Relaxed structures: P-3m1 Sc2C(0001) on P63/mmc Be(0001)

9 cells of Sc2C(0001) on 19 of Be(0001), with [2-1-10] along [7-810]; the film is strained by −1.1% and −1.1% in the plane and +0.5% along its normal. The learned potential PET-MAD placed the film on the substrate, for up to three pairs of terminations. DFT then relaxed up to 6 Å on each side of the interface, with the rest of the substrate held and the rest of the film rigid, and the same atoms of each slab alone.

The interface (114 Be, 27 C and 54 Sc atoms), relaxed in r2SCAN+rVV10:
195
Lattice="-1.1307 -9.7922 0 7.9149 -5.8753 0 0 0 38.4" pbc="T T F"
Be 6.783 -14.361 6.728
Be 3.391 -12.403 6.728
Be 5.653 -12.403 6.728
Be -0.001 -10.444 6.728
Be 2.261 -10.444 6.728
Be 4.522 -10.444 6.728
Be 6.783 -10.444 6.728
Be 1.13 -8.486 6.728
Be 3.391 -8.486 6.728
Be 5.653 -8.486 6.728
Be -0.001 -6.527 6.728
Be 2.261 -6.527 6.728
Be 4.522 -6.527 6.728
Be 6.783 -6.527 6.728
Be 1.13 -4.569 6.728
Be 3.391 -4.569 6.728
Be 5.653 -4.569 6.728
Be -0.001 -2.611 6.728
Be 2.261 -2.611 6.728
Be 4.523 -13.053 8.559
Be 6.784 -13.053 8.559
Be 1.131 -11.095 8.559
Be 3.392 -11.095 8.559
Be 5.654 -11.095 8.559
Be 0 -9.136 8.559
Be 2.261 -9.136 8.559
Be 4.523 -9.136 8.559
Be 6.784 -9.136 8.559
Be 1.131 -7.178 8.559
Be 3.392 -7.178 8.559
Be 5.654 -7.178 8.559
Be 0 -5.219 8.559
Be 2.261 -5.219 8.559
Be 4.523 -5.219 8.559
Be 6.784 -5.219 8.559
Be 1.131 -3.261 8.559
Be 3.392 -3.261 8.559
Be 0 -1.302 8.559
Be 6.787 -14.36 10.344
Be 3.395 -12.402 10.344
Be 5.656 -12.402 10.344
Be 0.003 -10.443 10.344
Be 2.264 -10.443 10.344
Be 4.526 -10.443 10.344
Be 6.787 -10.443 10.344
Be 1.134 -8.485 10.344
Be 3.395 -8.485 10.344
Be 5.656 -8.485 10.344
Be 0.003 -6.527 10.344
Be 2.264 -6.527 10.344
Be 4.526 -6.527 10.344
Be 6.787 -6.527 10.344
Be 1.134 -4.568 10.344
Be 3.395 -4.568 10.344
Be 5.656 -4.568 10.344
Be 0.003 -2.61 10.344
Be 2.264 -2.61 10.344
Be 4.524 -13.048 12.141
Be 6.787 -13.047 12.142
Be 1.131 -11.091 12.139
Be 3.394 -11.092 12.139
Be 5.656 -11.094 12.139
Be 0.001 -9.132 12.138
Be 2.266 -9.131 12.14
Be 4.521 -9.131 12.14
Be 6.785 -9.133 12.141
Be 1.13 -7.174 12.139
Be 3.393 -7.176 12.14
Be 5.657 -7.173 12.141
Be -0.002 -5.216 12.14
Be 2.265 -5.214 12.143
Be 4.522 -5.215 12.14
Be 6.785 -5.218 12.14
Be 1.131 -3.258 12.138
Be 3.394 -3.26 12.139
Be -0.001 -1.297 12.139
Be 6.782 -14.357 13.92
Be 3.395 -12.416 13.925
Be 5.654 -12.4 13.941
Be 0.004 -10.463 13.93
Be 2.252 -10.437 13.928
Be 4.531 -10.446 13.924
Be 6.792 -10.445 13.94
Be 1.143 -8.481 13.926
Be 5.652 -8.491 13.929
Be 0.003 -6.535 13.945
Be 2.265 -6.526 13.929
Be 4.524 -6.528 13.918
Be 1.131 -4.576 13.922
Be 5.662 -4.577 13.931
Be -0.008 -2.606 13.926
Be 2.278 -2.607 13.929
Be 3.399 -8.497 13.953
Be 6.796 -6.522 13.952
Be 3.388 -4.567 13.953
Be 3.396 -11.089 15.646
Be -0.019 -9.134 15.636
Be 1.129 -3.279 15.638
Be 5.619 -7.205 15.709
Be 3.382 -7.141 15.72
Be 4.553 -5.239 15.722
Be 4.479 -13.057 15.763
Be 6.809 -13.055 15.779
Be 1.121 -11.098 15.834
Be 5.638 -11.129 15.766
Be 2.247 -9.164 15.822
Be 4.522 -9.154 15.812
Be 6.792 -9.106 15.777
Be 1.146 -7.213 15.769
Be -0.027 -5.193 15.769
Be 2.234 -5.223 15.813
Be 6.789 -5.209 15.815
Be 3.372 -3.249 15.823
Be 0.014 -1.301 15.827
Sc 5.607 -13.285 18.244
Sc 2.977 -11.319 18.205
Sc 5.986 -10.029 18.244
Sc 0.318 -9.368 18.199
Sc 3.341 -8.056 18.234
Sc 6.358 -6.769 18.231
Sc 0.703 -6.107 18.242
Sc 3.734 -4.798 18.235
Sc 1.091 -2.853 18.201
C 6.352 -15.029 19.447
C 1.082 -11.107 19.421
C 7.116 -8.503 19.448
C 1.453 -7.842 19.449
C 1.843 -4.582 19.45
C 3.723 -13.06 19.452
C 6.735 -11.761 19.468
C 4.097 -9.794 19.451
C 4.475 -6.537 19.461
Sc 4.847 -11.541 20.692
Sc 2.207 -9.589 20.669
Sc 5.229 -8.282 20.688
Sc -0.424 -7.633 20.688
Sc 2.589 -6.319 20.688
Sc 5.609 -5.015 20.689
Sc -0.044 -4.36 20.689
Sc 2.966 -3.048 20.67
Sc 0.335 -1.102 20.667
Sc 5.559 -13.278 23.869
Sc 2.921 -11.32 23.869
Sc 5.936 -10.014 23.869
Sc 0.282 -9.361 23.869
Sc 3.298 -8.056 23.869
Sc 6.313 -6.75 23.869
Sc 0.659 -6.097 23.869
Sc 3.674 -4.792 23.869
Sc 1.036 -2.833 23.869
C 6.312 -15.019 25.111
C 3.674 -13.061 25.111
C 6.689 -11.755 25.111
C 1.035 -11.102 25.111
C 4.051 -9.797 25.111
C 7.066 -8.491 25.111
C 1.412 -7.838 25.111
C 4.427 -6.533 25.111
C 1.789 -4.574 25.111
Sc 4.804 -11.536 26.352
Sc 2.166 -9.578 26.352
Sc 5.181 -8.272 26.352
Sc -0.472 -7.619 26.352
Sc 2.543 -6.314 26.352
Sc 5.558 -5.008 26.352
Sc -0.096 -4.355 26.352
Sc 2.92 -3.05 26.352
Sc 0.281 -1.091 26.352
Sc 5.579 -13.309 29.386
Sc 2.941 -11.351 29.386
Sc 5.956 -10.045 29.386
Sc 0.303 -9.392 29.386
Sc 3.318 -8.087 29.386
Sc 6.333 -6.781 29.386
Sc 0.68 -6.128 29.386
Sc 3.695 -4.823 29.386
Sc 1.057 -2.864 29.386
C 6.33 -15.051 30.659
C 3.692 -13.093 30.659
C 6.707 -11.787 30.659
C 1.054 -11.134 30.659
C 4.069 -9.829 30.659
C 7.084 -8.523 30.659
C 1.431 -7.87 30.659
C 4.446 -6.565 30.659
C 1.807 -4.606 30.659
Sc 4.824 -11.567 31.841
Sc 2.186 -9.609 31.841
Sc 5.201 -8.303 31.841
Sc -0.452 -7.65 31.841
Sc 2.563 -6.345 31.841
Sc 5.578 -5.039 31.841
Sc -0.075 -4.386 31.841
Sc 2.94 -3.08 31.841
Sc 0.301 -1.122 31.841

The strained slab of P-3m1 Sc2C(0001) alone (27 C and 54 Sc atoms), relaxed in r2SCAN+rVV10:
81
Lattice="-1.1307 -9.7922 0 7.9149 -5.8753 0 0 0 26.88" pbc="T T F"
Sc 5.619 -13.309 6.648
Sc 2.981 -11.351 6.648
Sc 5.996 -10.045 6.648
Sc 0.343 -9.392 6.648
Sc 3.358 -8.086 6.648
Sc 6.373 -6.781 6.648
Sc 0.72 -6.128 6.648
Sc 3.735 -4.822 6.648
Sc 1.097 -2.864 6.648
C 6.376 -15.056 7.768
C 3.738 -13.098 7.769
C 6.753 -11.792 7.768
C 1.1 -11.139 7.769
C 4.115 -9.834 7.768
C 7.13 -8.528 7.768
C 1.477 -7.876 7.768
C 4.492 -6.57 7.768
C 1.853 -4.611 7.768
Sc 4.866 -11.57 9.087
Sc 2.228 -9.612 9.087
Sc 5.244 -8.306 9.086
Sc -0.41 -7.654 9.087
Sc 2.605 -6.348 9.087
Sc 5.62 -5.042 9.087
Sc -0.033 -4.389 9.087
Sc 2.982 -3.084 9.087
Sc 0.344 -1.125 9.087
Sc 5.57 -13.265 12.197
Sc 2.932 -11.307 12.197
Sc 5.947 -10.001 12.197
Sc 0.294 -9.348 12.197
Sc 3.309 -8.043 12.197
Sc 6.324 -6.737 12.197
Sc 0.671 -6.084 12.197
Sc 3.686 -4.779 12.197
Sc 1.047 -2.82 12.197
C 6.323 -15.006 13.439
C 3.685 -13.048 13.439
C 6.7 -11.742 13.439
C 1.047 -11.089 13.439
C 4.062 -9.784 13.439
C 7.077 -8.478 13.439
C 1.423 -7.825 13.439
C 4.439 -6.519 13.439
C 1.8 -4.561 13.439
Sc 4.815 -11.523 14.68
Sc 2.177 -9.565 14.68
Sc 5.192 -8.259 14.68
Sc -0.461 -7.606 14.68
Sc 2.554 -6.3 14.68
Sc 5.569 -4.995 14.68
Sc -0.084 -4.342 14.68
Sc 2.931 -3.036 14.68
Sc 0.293 -1.078 14.68
Sc 5.591 -13.296 17.714
Sc 2.952 -11.338 17.714
Sc 5.968 -10.032 17.714
Sc 0.314 -9.379 17.714
Sc 3.329 -8.073 17.714
Sc 6.345 -6.768 17.714
Sc 0.691 -6.115 17.714
Sc 3.706 -4.809 17.714
Sc 1.068 -2.851 17.714
C 6.341 -15.038 18.987
C 3.703 -13.079 18.987
C 6.718 -11.774 18.987
C 1.065 -11.121 18.987
C 4.08 -9.816 18.987
C 7.095 -8.51 18.987
C 1.442 -7.857 18.987
C 4.457 -6.551 18.987
C 1.819 -4.593 18.987
Sc 4.836 -11.554 20.17
Sc 2.197 -9.595 20.17
Sc 5.213 -8.29 20.17
Sc -0.441 -7.637 20.17
Sc 2.574 -6.331 20.17
Sc 5.589 -5.026 20.17
Sc -0.064 -4.373 20.17
Sc 2.951 -3.067 20.17
Sc 0.313 -1.109 20.17
